Relaxed crystal structures

BiMg2FeO6 (R3), relaxed in r2SCAN+U:
{"group": "R3", "cell": {"a": 5.235, "c": 14.054}, "sites": [["Bi", "3a", 0, 0, 0], ["Mg", "3a", 0, 0, 0.2082], ["Mg", "3a", 0, 0, 0.7088], ["Fe", "3a", 0, 0, 0.4973], ["O", "9b", 0.0091, 0.6986, 0.1042], ["O", "9b", 0.0391, 0.3707, 0.2687]]}

CaFeTeO6 (C2), relaxed in r2SCAN+U:
{"group": "C2", "cell": {"a": 5.217, "b": 8.653, "c": 5.048, "beta": 91.39}, "sites": [["Ca", "2a", 0, 0, 0], ["Fe", "2b", 0, 0.669, 0.5], ["Te", "2b", 0, 0.3297, 0.5], ["O", "4c", 0.1871, 0.8172, 0.7017], ["O", "4c", 0.1763, 0.1895, 0.725], ["O", "4c", 0.6234, 0.004, 0.7108]]}
